Relaxed point defects in AlF3 (Cmcm)

Each is one defect in a periodic cell, named by the atoms that it adds and removes. Nearby atoms may have rearranged, and its site needn't be the most stable one. Unless it was free, the lattice is the bulk crystal's, which may come from another functional.

One interstitial Si atom (Al18F54Si, charge +2), loosely relaxed in r2SCAN:
73
Lattice="3.4633 -5.9679 -7.0835 3.4633 5.9679 -7.0835 6.9266 0 7.0835" pbc="T T T"
F 6.949 0.355 -12.38
F 5.657 -1.229 -10.829
Al 5.196 -2.969 -10.625
Al 6.933 0.005 -10.603
F 5.668 1.312 -10.376
F 8.19 1.314 -10.368
F 4.948 -2.695 -8.867
F 6.937 -0.273 -8.825
F 5.6 3.414 -8.786
F 6.929 -3.396 -7.385
F 4.758 -4.732 -7.311
F 5.68 1.322 -7.292
F 8.175 1.315 -7.263
Al 5.204 -2.977 -7.134
Al 6.922 -0.016 -7.051
Al 8.647 -2.98 -7.036
F 5.635 -1.239 -6.868
Al 5.048 2.909 -6.931
Al 8.811 2.905 -6.937
F 6.93 3.593 -6.876
F 3.482 -2.564 -6.793
F 8.193 -1.239 -6.813
F 4.757 4.683 -6.844
F 5.435 -3.276 -5.365
F 8.383 -3.287 -5.286
F 6.891 0.363 -5.289
F 4.996 2.691 -5.228
F 8.906 2.69 -5.228
F 10.395 -2.566 -3.854
F 3.461 -2.522 -3.803
F 8.177 -1.245 -3.776
F 6.931 3.405 -3.79
Al 5.237 -2.999 -3.664
F 5.617 -1.252 -3.725
F 4.755 4.733 -3.725
Al 8.67 -2.967 -3.545
Al 6.938 0.021 -3.515
Al 5.202 3.004 -3.439
Al 8.649 3.001 -3.439
F 9.111 -4.7 -3.285
F 5.656 1.262 -3.252
F 8.214 1.267 -3.263
F 6.902 -3.363 -3.197
F 3.468 2.588 -3.218
F 10.42 2.597 -3.178
F 8.907 -2.649 -1.793
F 4.785 -2.57 -1.709
F 6.903 -0.348 -1.742
F 5.444 3.293 -1.705
F 8.408 3.305 -1.709
Si 3.46 -1.281 -1.376
F 6.961 -3.421 -0.353
F 9.126 -4.695 -0.261
F 10.354 2.554 -0.309
F 5.638 1.238 -0.19
F 8.199 1.275 -0.202
Al 8.71 -2.959 -0.06
Al 10.368 -5.94 0.015
Al 6.955 0.026 0.019
Al 8.608 3.011 0.048
F 5.639 -1.294 0.224
F 8.188 -1.264 0.233
F 9.136 4.722 0.259
F 6.903 3.409 0.36
F 8.408 -3.294 1.703
F 6.914 0.297 1.787
F 8.926 2.711 1.784
F 8.225 -1.268 3.339
Al 8.621 -3.006 3.409
F 5.666 -1.26 3.357
Al 6.917 0.02 3.563
F 8.212 1.252 3.763
F 6.977 -0.354 5.334

One interstitial Si atom (Al18F54Si, charge +4), loosely relaxed in r2SCAN:
73
Lattice="3.4633 -5.9679 -7.0835 3.4633 5.9679 -7.0835 6.9266 0 7.0835" pbc="T T T"
F 6.924 0.236 -12.485
F 5.808 -1.316 -10.809
Al 6.899 0.071 -10.631
F 8.207 1.267 -10.522
F 5.671 1.315 -10.39
F 4.946 -2.814 -8.891
F 7.08 -0.301 -8.876
F 5.468 3.458 -8.942
F 7.017 -3.514 -7.618
F 5.596 1.15 -7.368
Al 5.121 2.756 -7.449
F 4.732 -4.789 -7.288
F 8.107 1.342 -7.237
Al 5.149 -3.005 -7.121
Al 6.951 -0.02 -7.078
F 5.758 -1.341 -6.983
Al 8.814 -2.776 -6.869
F 3.461 -2.592 -6.818
F 8.257 -1.158 -6.695
F 6.729 3.437 -6.589
F 4.686 3.835 -5.964
F 5.516 -3.26 -5.395
F 8.913 2.821 -5.361
F 8.425 -3.372 -5.309
F 6.763 0.371 -5.321
Si 5.996 4.393 -5.08
F 6.834 3.421 -4.146
F 10.39 -2.558 -3.899
F 3.485 -2.542 -3.934
F 8.206 -1.265 -3.886
F 4.981 4.836 -3.89
F 5.646 -1.261 -3.749
Al 5.213 -2.979 -3.597
Al 6.95 -0.053 -3.578
Al 8.79 2.94 -3.556
Al 8.659 -2.976 -3.509
F 8.128 1.308 -3.433
F 10.469 2.555 -3.261
F 9.124 -4.697 -3.237
F 6.926 -3.383 -3.241
F 3.423 2.398 -3.169
F 5.573 1.14 -3.134
Al 4.601 1.978 -2.019
F 4.841 -2.75 -1.783
F 8.909 -2.558 -1.795
F 7.011 -0.352 -1.791
F 8.364 3.208 -1.825
F 5.456 3.427 -1.609
F 5.567 1.331 -0.511
F 10.369 2.443 -0.456
F 8.972 -4.645 -0.378
F 6.945 -3.341 -0.389
F 8.104 1.287 -0.197
Al 10.185 -5.789 -0.109
Al 5.289 -2.982 -0.071
Al 8.652 -2.893 -0.061
Al 6.927 -0.036 -0.031
Al 8.679 2.958 -0.038
F 5.549 -1.213 0.091
F 9.294 4.652 0.1
F 8.184 -1.221 0.3
F 7.032 3.503 0.384
F 3.164 -0.254 1.527
F 8.431 -3.331 1.676
F 6.7 0.357 1.696
F 9.015 2.735 1.726
F 8.131 -1.25 3.168
Al 8.696 -2.929 3.373
F 5.586 -1.264 3.377
Al 6.883 0.012 3.481
Al 8.619 2.965 3.48
F 8.182 1.231 3.622
F 7.048 -0.35 5.308

One interstitial Si atom (Al18F54Si, charge -2), loosely relaxed in r2SCAN:
73
Lattice="3.4633 -5.9679 -7.0835 3.4633 5.9679 -7.0835 6.9266 0 7.0835" pbc="T T T"
Al 6.921 0.015 -14.139
F 6.847 0.32 -12.387
F 5.541 -1.312 -11.032
Al 6.807 -0.094 -10.539
F 5.495 1.228 -10.443
F 9.891 0.219 -9.251
Si 8.448 1.079 -9.309
F 4.917 -2.846 -8.862
F 6.386 -0.844 -8.892
F 5.348 3.284 -8.898
F 5.624 1.237 -7.429
F 6.914 -3.454 -7.342
Al 7.049 0.082 -7.301
F 4.747 -4.724 -7.231
Al 5.186 2.945 -7.132
Al 5.199 -2.966 -7.026
F 8.185 -1.282 -6.937
F 6.906 3.335 -6.854
F 4.711 4.678 -6.863
F 3.452 -2.553 -6.81
F 5.646 -1.294 -6.775
F 8.485 1.198 -6.55
F 8.487 -3.247 -5.357
F 6.737 0.321 -5.405
F 4.964 2.602 -5.373
F 5.357 -3.281 -5.255
F 8.938 3.07 -5.327
F 3.376 -2.528 -3.857
F 10.401 -2.546 -3.869
F 5.64 -1.179 -3.889
F 8.278 -1.15 -3.881
F 6.864 3.442 -3.855
F 4.596 4.582 -3.92
Al 6.922 0.036 -3.678
Al 8.683 -2.893 -3.586
Al 5.154 2.954 -3.6
Al 12.068 2.971 -3.588
Al 8.611 3.067 -3.62
F 8.172 1.324 -3.5
Al 5.151 -2.848 -3.424
F 9.13 -4.629 -3.329
F 6.999 -3.163 -3.298
F 5.639 1.263 -3.323
F 3.423 2.489 -3.315
F 10.33 2.61 -3.29
F 7.008 -0.269 -1.866
F 8.949 -2.613 -1.809
F 4.839 -2.006 -1.792
F 5.341 3.249 -1.827
F 8.398 3.213 -1.815
F 6.965 -3.304 -0.393
F 9.12 -4.685 -0.259
F 5.659 1.271 -0.288
F 10.363 2.55 -0.316
Al 5.168 -3.068 -0.208
F 8.188 1.253 -0.243
Al 6.911 -0.011 -0.063
Al 5.172 2.988 -0.054
Al 8.665 -2.949 -0.047
Al 8.636 2.982 -0.046
F 5.685 -1.219 0.186
F 8.24 -1.207 0.191
F 6.913 3.415 0.209
F 9.103 4.708 0.159
F 8.397 -3.249 1.718
F 6.876 0.333 1.742
F 8.842 2.663 1.716
F 8.111 -1.258 3.277
F 5.554 -1.141 3.459
Al 6.879 0.032 3.528
Al 8.643 2.96 3.52
F 8.199 1.228 3.683
F 6.973 -0.258 5.319

One interstitial Si atom (Al18F54Si, charge -1, atomic moments summing to 0.4 μB), loosely relaxed in r2SCAN:
73
Lattice="3.4633 -5.9679 -7.0835 3.4633 5.9679 -7.0835 6.9266 0 7.0835" pbc="T T T"
F 6.767 0.324 -12.393
F 5.519 -1.299 -10.824
Al 6.863 -0.136 -10.588
F 5.639 1.263 -10.363
Si 8.96 0.794 -10.2
F 4.975 -2.749 -8.811
F 6.631 -0.521 -8.775
F 5.341 3.29 -8.835
F 5.594 1.25 -7.369
F 8.095 1.325 -7.376
F 6.897 -3.39 -7.309
F 4.697 -4.715 -7.243
Al 8.618 -2.948 -7.095
Al 6.854 0.004 -7.093
Al 5.149 2.966 -7.068
Al 5.165 -2.974 -7.018
Al 13.798 0.012 -7.05
F 8.171 -1.212 -6.883
F 3.435 -2.548 -6.769
F 6.858 3.436 -6.77
F 4.654 4.682 -6.819
F 5.591 -1.239 -6.744
F 5.389 -3.183 -5.276
F 8.472 -3.177 -5.308
F 6.946 0.388 -5.323
F 4.998 2.456 -5.344
F 8.813 2.714 -5.316
F 6.553 -5.628 -4.327
F 4.414 4.361 -4.087
F 10.436 -2.566 -3.829
F 3.433 -2.503 -3.763
F 5.633 -1.133 -3.811
F 8.385 -1.079 -3.8
F 6.859 3.396 -3.804
Al 5.138 2.872 -3.574
Al 8.74 -2.865 -3.539
Al 6.977 0.014 -3.544
Al 1.741 2.93 -3.509
Al 8.609 3.027 -3.546
Al 12.112 2.984 -3.53
Al 5.225 -2.864 -3.443
F 9.093 -4.636 -3.299
F 8.191 1.309 -3.284
F 10.351 2.591 -3.293
F 7.069 -2.919 -3.178
F 5.681 1.225 -3.238
F 3.414 2.361 -3.243
F 6.951 -0.346 -1.757
F 5.302 3.273 -1.803
F 8.426 3.294 -1.77
F 8.978 -2.616 -1.739
F 4.908 -2.376 -1.68
F 6.885 -3.33 -0.275
F 10.341 2.554 -0.264
F 9.066 -4.684 -0.246
F 5.631 1.285 -0.232
F 8.166 1.275 -0.228
Al 8.637 -2.953 0.002
Al 5.135 -2.915 0.003
Al 6.897 0.023 0.016
Al 8.622 2.999 0.004
F 6.892 3.43 0.235
F 9.05 4.722 0.218
F 5.635 -1.202 0.333
F 8.182 -1.222 0.258
F 8.426 -3.253 1.775
F 6.903 0.385 1.788
F 8.852 2.688 1.774
F 8.127 -1.251 3.325
F 5.586 -1.217 3.32
Al 6.857 0.022 3.557
F 8.157 1.229 3.795
F 6.873 -0.312 5.335

One interstitial Si atom (Al18F54Si, charge +3, atomic moments summing to 0.6 μB), loosely relaxed in r2SCAN:
73
Lattice="3.4633 -5.9679 -7.0835 3.4633 5.9679 -7.0835 6.9266 0 7.0835" pbc="T T T"
F 6.877 0.273 -12.436
F 5.707 -1.3 -10.789
Al 6.845 0.062 -10.63
F 8.194 1.229 -10.516
F 5.629 1.299 -10.392
F 5.465 3.435 -9.056
F 4.924 -2.785 -8.878
F 7.007 -0.299 -8.868
F 7.029 -3.472 -7.609
F 5.627 1.297 -7.38
Al 5.204 2.984 -7.442
F 4.779 -4.747 -7.287
F 8.164 1.277 -7.251
Al 5.125 -2.984 -7.111
Al 6.891 0.033 -7.085
F 5.692 -1.294 -6.973
Al 8.79 -2.763 -6.864
F 3.443 -2.578 -6.809
F 6.865 3.417 -6.816
F 4.76 4.644 -6.808
F 8.188 -1.164 -6.694
F 5.53 -3.247 -5.397
F 8.844 2.815 -5.353
F 8.408 -3.383 -5.312
F 6.739 0.379 -5.315
Si 5.947 4.289 -4.899
F 3.484 -2.59 -3.984
F 10.362 -2.579 -3.889
F 8.19 -1.292 -3.881
F 6.92 3.5 -3.839
F 4.782 4.734 -3.838
F 5.646 -1.284 -3.744
Al 5.203 -3.013 -3.607
Al 6.942 -0.062 -3.581
Al 8.64 -3.014 -3.515
Al 8.752 2.948 -3.546
F 8.125 1.284 -3.428
F 9.117 -4.724 -3.268
F 6.916 -3.427 -3.259
F 10.44 2.541 -3.308
F 5.549 1.12 -3.133
F 3.404 2.404 -3.128
Al 4.606 1.973 -2.004
F 4.883 -2.78 -1.819
F 8.881 -2.624 -1.798
F 7.036 -0.342 -1.796
F 8.444 3.163 -1.781
F 5.463 3.424 -1.599
F 5.564 1.318 -0.521
F 9.127 -4.711 -0.356
F 6.929 -3.416 -0.36
F 10.451 2.539 -0.285
F 8.161 1.261 -0.169
Al 10.353 -5.938 -0.068
Al 5.245 -2.999 -0.074
Al 8.653 -2.999 -0.066
Al 6.971 -0.063 -0.029
Al 8.712 2.961 0.002
F 5.606 -1.235 0.071
F 9.161 4.689 0.121
F 8.191 -1.292 0.272
F 7.015 3.44 0.4
F 8.417 -3.39 1.667
F 6.731 0.352 1.689
F 3.242 -0.36 1.85
F 9.004 2.74 1.771
F 8.148 -1.258 3.103
Al 8.676 -2.952 3.351
F 5.629 -1.273 3.377
Al 6.897 -0.008 3.483
Al 8.596 2.968 3.507
F 8.18 1.23 3.642
F 7.061 -0.37 5.273

One interstitial Si atom (Al48F144Si, atomic moments summing to 0.7 μB), relaxed in r2SCAN:
193
Lattice="0 11.9358 -7.0835 0 11.9358 7.0835 13.8531 0 -7.0835" pbc="T T T"
F 13.851 12.258 -12.396
F 10.389 9.384 -10.876
F 12.579 10.682 -10.841
Al 12.12 8.954 -10.626
Al 12.121 14.917 -10.627
F 13.85 8.52 -10.377
F 8.197 13.191 -10.403
F 12.582 13.192 -10.402
F 10.39 14.487 -10.375
F 8.851 9.207 -8.856
F 11.927 9.212 -8.855
F 6.907 11.613 -8.859
F 8.468 15.203 -8.86
F 12.311 15.204 -8.86
F 10.387 17.579 -8.856
F 9.113 7.213 -7.301
F 11.666 7.214 -7.304
F 6.916 8.497 -7.334
F 5.634 13.19 -7.301
F 8.16 13.212 -7.332
F 12.623 13.217 -7.333
F 3.46 14.492 -7.334
F 10.391 14.504 -7.333
F 9.116 19.158 -7.298
F 11.662 19.16 -7.301
F 13.85 20.455 -7.333
Al 12.122 2.982 -7.081
Al 10.389 5.962 -7.082
Al 5.189 8.949 -7.085
Al 8.645 8.935 -7.091
Al 12.132 8.936 -7.091
Al 0.002 11.935 -7.083
Al 6.908 11.936 -7.087
Al 5.19 14.919 -7.083
Al 8.649 14.927 -7.094
Al 12.134 14.931 -7.092
Al 10.39 17.905 -7.084
Al 12.12 20.889 -7.083
F 9.118 4.709 -6.858
F 11.662 4.71 -6.859
F 8.15 10.648 -6.899
F 1.273 10.678 -6.862
F 5.635 10.678 -6.87
F 12.619 10.653 -6.888
F 9.114 16.651 -6.862
F 11.668 16.656 -6.869
F 12.58 22.616 -6.869
F 3.459 9.379 -6.834
F 10.389 9.373 -6.829
F 6.922 15.359 -6.83
F 8.851 2.708 -5.313
F 11.929 2.71 -5.312
F 3.464 6.29 -5.313
F 10.39 6.293 -5.313
F 1.537 8.679 -5.312
F 5.384 8.683 -5.313
F 8.465 8.685 -5.314
F 12.312 8.684 -5.313
Si 10.389 12.068 -5.311
F 6.904 12.253 -5.313
F 8.854 14.648 -5.312
F 1.922 14.652 -5.312
F 5.001 14.653 -5.313
F 11.936 14.67 -5.312
F 10.391 18.227 -5.313
F 8.466 20.621 -5.313
F 12.312 20.62 -5.313
F 6.928 3.415 -3.793
F 2.194 4.711 -3.761
F 4.74 4.715 -3.76
F 9.118 4.709 -3.768
F 11.662 4.71 -3.768
F 3.459 9.379 -3.791
F 10.389 9.375 -3.798
F 1.272 10.678 -3.765
F 5.636 10.679 -3.758
F -0.001 15.35 -3.792
F 6.922 15.36 -3.795
F 2.188 16.649 -3.761
F 4.735 16.648 -3.761
F 9.113 16.653 -3.764
F 11.668 16.657 -3.758
F 8.198 22.616 -3.757
F 8.151 10.649 -3.73
F 12.62 10.654 -3.738
Al 5.197 2.986 -3.542
Al 8.659 2.981 -3.544
Al 3.463 5.967 -3.542
Al 10.39 5.962 -3.544
Al 1.729 8.95 -3.542
Al 5.189 8.95 -3.542
Al 8.645 8.936 -3.536
Al 12.132 8.937 -3.535
Al 0.002 11.936 -3.541
Al 6.909 11.937 -3.539
Al 1.73 14.92 -3.542
Al 5.19 14.92 -3.542
Al 8.649 14.929 -3.531
Al 12.134 14.931 -3.532
Al 3.463 17.902 -3.542
Al 10.39 17.906 -3.542
Al 5.195 20.886 -3.543
Al 8.658 20.888 -3.544
F 5.652 1.257 -3.327
F 3.468 2.557 -3.29
F 2.187 7.22 -3.323
F 4.731 7.222 -3.322
F 9.113 7.214 -3.324
F 11.665 7.215 -3.322
F 6.917 8.498 -3.292
F 1.275 13.191 -3.325
F 5.635 13.191 -3.323
F 8.16 13.214 -3.291
F 12.624 13.217 -3.29
F 3.46 14.492 -3.291
F 10.391 14.508 -3.29
F 2.194 19.158 -3.322
F 4.739 19.156 -3.323
F 9.115 19.158 -3.326
F 11.661 19.161 -3.324
F 6.927 20.456 -3.294
F 1.539 3.253 -1.77
F 5.39 3.252 -1.77
F 3.463 5.643 -1.771
F 1.922 9.216 -1.772
F 5.003 9.218 -1.77
F 8.852 9.207 -1.771
F 11.927 9.212 -1.771
F 0.016 11.611 -1.773
F 6.906 11.613 -1.767
F 1.539 15.188 -1.771
F 5.389 15.187 -1.771
F 8.468 15.205 -1.765
F 12.312 15.206 -1.764
F 3.463 17.578 -1.771
F 10.387 17.578 -1.77
F 1.922 21.152 -1.77
F 5.002 21.153 -1.773
F 0.007 8.5 -0.251
F 3.468 14.491 -0.251
F 10.39 14.487 -0.251
F 1.275 1.256 -0.214
F 2.194 7.222 -0.218
F 4.739 7.221 -0.218
F 6.927 8.52 -0.249
F 1.293 13.19 -0.217
F 5.652 13.192 -0.214
F 8.198 13.192 -0.223
F 12.583 13.192 -0.221
F 2.186 19.155 -0.217
F 4.731 19.158 -0.22
Al 1.73 2.985 0.001
Al 3.464 5.967 0
Al 1.735 8.95 -0.001
Al 5.195 8.951 0
Al 8.658 8.953 0
Al 0.016 11.938 -0.002
Al 6.924 11.936 -0.001
Al 1.737 14.919 0
Al 5.197 14.921 0
Al 8.659 14.917 0.002
Al 3.462 17.902 0
Al 1.729 20.885 0.001
F 2.188 4.713 0.218
F 4.735 4.712 0.217
F 3.466 9.38 0.25
F 10.389 9.385 0.25
F 1.286 10.678 0.216
F 5.653 10.678 0.223
F 8.2 10.681 0.212
F 2.193 16.647 0.218
F 4.739 16.65 0.216
F -0.001 3.416 0.252
F 0.008 15.363 0.25
F 6.928 15.35 0.251
F 3.464 6.29 1.771
F 1.542 8.683 1.771
F 5.388 8.679 1.77
F 0.023 12.256 1.771
F 6.929 12.258 1.77
F 1.927 14.652 1.771
F 5.005 14.655 1.771
F 3.466 9.379 3.292
F 1.287 10.678 3.327
F 5.652 10.678 3.317
F 0.008 15.363 3.293
Al 1.735 8.95 3.542
Al 0.017 11.939 3.544
Al 6.923 11.936 3.541
Al 1.737 14.919 3.542
F 0.008 8.5 3.79
F 1.294 13.19 3.762
F 0.015 11.611 5.316

One interstitial Si atom (Al48F144Si, charge +1, atomic moments summing to 0.4 μB), relaxed in r2SCAN:
193
Lattice="0 11.9358 -7.0835 0 11.9358 7.0835 13.8531 0 -7.0835" pbc="T T T"
F 13.84 12.269 -12.396
F 10.39 9.377 -10.87
F 12.572 10.687 -10.841
Al 12.122 8.955 -10.625
Al 13.849 11.939 -10.628
Al 12.122 14.924 -10.643
F 13.85 8.525 -10.374
F 8.205 13.199 -10.393
F 12.575 13.199 -10.393
F 10.39 14.502 -10.351
F 8.852 9.23 -8.852
F 11.927 9.23 -8.853
F 6.933 11.616 -8.851
F 13.848 11.615 -8.853
F 8.43 15.229 -8.875
F 12.348 15.229 -8.875
F 10.39 17.555 -8.842
F 10.389 14.532 -7.421
F 9.121 7.226 -7.312
F 11.66 7.225 -7.313
F 6.929 8.535 -7.329
F 13.851 8.535 -7.329
F 5.662 13.198 -7.287
F 8.208 13.204 -7.32
F 12.572 13.204 -7.323
F 9.111 19.151 -7.303
F 11.669 19.151 -7.303
F 13.85 20.459 -7.335
Al 13.849 0.003 -7.081
Al 12.122 2.988 -7.066
Al 10.39 5.968 -7.084
Al 5.189 8.949 -7.082
Al 12.121 8.95 -7.089
Al 8.659 8.951 -7.088
Al 6.914 11.93 -7.091
Al 5.188 14.924 -7.081
Al 8.641 14.942 -7.145
Al 12.138 14.941 -7.146
Al 10.39 17.913 -7.079
Al 12.123 20.89 -7.084
F 9.118 4.715 -6.856
F 11.662 4.715 -6.856
F 1.267 10.684 -6.868
F 8.217 10.7 -6.858
F 12.564 10.698 -6.859
F 12.573 22.622 -6.869
F 3.462 9.387 -6.836
F 10.39 9.402 -6.826
F 5.657 10.683 -6.85
F 6.948 15.334 -6.773
F 13.831 15.332 -6.772
F 9.125 16.625 -6.814
F 11.656 16.625 -6.813
F 8.873 2.697 -5.312
F 11.906 2.697 -5.313
F 3.457 6.284 -5.312
F 10.389 6.305 -5.313
F 1.538 8.688 -5.312
F 5.385 8.683 -5.313
F 8.474 8.697 -5.313
F 12.306 8.697 -5.313
F 6.984 12.275 -5.312
F 13.793 12.275 -5.313
Si 10.394 12.661 -5.313
F 9.023 14.462 -5.312
F 11.755 14.457 -5.313
F 1.933 14.647 -5.313
F 4.993 14.653 -5.313
F 10.389 18.234 -5.313
F 8.471 20.622 -5.313
F 12.309 20.621 -5.313
F 6.947 15.332 -3.853
F 13.831 15.331 -3.854
F 6.927 3.414 -3.812
F 2.175 4.715 -3.758
F 4.731 4.709 -3.755
F 9.118 4.716 -3.77
F 11.662 4.716 -3.771
F 3.462 9.387 -3.788
F 10.39 9.402 -3.799
F 1.267 10.684 -3.76
F 5.656 10.684 -3.776
F 8.217 10.699 -3.769
F 12.562 10.7 -3.769
F -0.001 15.349 -3.812
F 2.196 16.644 -3.754
F 9.122 16.627 -3.812
F 11.655 16.625 -3.814
F 4.75 16.651 -3.758
F 8.207 22.622 -3.757
Al 8.657 2.988 -3.559
Al 6.931 0.003 -3.544
Al 5.197 2.985 -3.542
Al 3.46 5.97 -3.541
Al 10.39 5.969 -3.543
Al 5.189 8.949 -3.543
Al 1.73 8.955 -3.542
Al 8.658 8.95 -3.537
Al 12.121 8.951 -3.537
Al 6.914 11.93 -3.533
Al 1.73 14.92 -3.542
Al 5.187 14.924 -3.545
Al 8.641 14.942 -3.48
Al 12.138 14.942 -3.479
Al 3.466 17.906 -3.541
Al 10.389 17.913 -3.547
Al 5.197 20.89 -3.541
Al 8.658 20.89 -3.542
F 5.659 1.259 -3.318
F 3.464 2.556 -3.278
F 2.189 7.226 -3.321
F 4.737 7.222 -3.324
F 9.12 7.226 -3.313
F 11.658 7.227 -3.314
F 6.929 8.535 -3.297
F 13.851 8.536 -3.297
F 1.268 13.194 -3.318
F 5.663 13.198 -3.336
F 8.208 13.204 -3.303
F 12.571 13.204 -3.303
F 3.463 14.491 -3.278
F 2.189 19.158 -3.323
F 4.738 19.161 -3.322
F 9.111 19.151 -3.321
F 11.668 19.151 -3.321
F 6.93 20.46 -3.29
F 10.39 14.535 -3.204
F 5.418 3.25 -1.763
F 1.507 3.251 -1.779
F 3.463 5.644 -1.771
F 1.917 9.227 -1.768
F 5.009 9.227 -1.773
F 8.851 9.231 -1.773
F 11.928 9.23 -1.773
F 6.932 11.615 -1.773
F 13.847 11.616 -1.774
F 1.508 15.187 -1.763
F 5.417 15.186 -1.779
F 8.43 15.229 -1.75
F 3.463 17.58 -1.771
F 10.39 17.553 -1.785
F 1.917 21.162 -1.774
F 5.009 21.162 -1.768
F 12.349 15.229 -1.75
F 3.462 2.556 -0.264
F 6.93 8.524 -0.251
F 3.464 14.49 -0.264
F 10.389 14.5 -0.274
F 1.267 1.259 -0.223
F 2.189 7.222 -0.216
F 4.738 7.226 -0.219
F 1.263 13.198 -0.205
F 5.658 13.193 -0.222
F 8.204 13.2 -0.232
F 12.575 13.199 -0.231
F 2.188 19.161 -0.218
F 4.737 19.158 -0.217
Al 1.729 2.985 0
Al 3.467 5.97 -0.001
Al 1.737 8.949 0.001
Al 5.197 8.955 0
Al 8.658 8.955 0
Al 0.013 11.929 -0.009
Al 6.93 11.939 0.003
Al 1.739 14.925 0.003
Al 5.197 14.92 0
Al 8.657 14.923 0.017
Al 3.46 17.906 -0.001
Al 1.73 20.89 0
F 2.196 4.709 0.212
F 4.751 4.715 0.215
F 3.465 9.387 0.247
F 10.39 9.378 0.244
F 1.271 10.684 0.234
F 5.66 10.684 0.217
F 8.207 10.687 0.214
F 4.731 16.645 0.211
F 2.176 16.651 0.215
F -0.001 3.414 0.271
F 6.927 15.35 0.27
F 3.469 6.284 1.771
F 1.543 8.684 1.771
F 5.39 8.687 1.771
F 6.939 12.268 1.771
F 4.993 14.648 1.771
F 1.933 14.652 1.771
F 3.465 9.386 3.295
F 1.27 10.684 3.307
F 5.66 10.684 3.325
Al 1.737 8.95 3.541
Al 0.013 11.93 3.55
Al 1.739 14.924 3.539
F 1.264 13.198 3.747
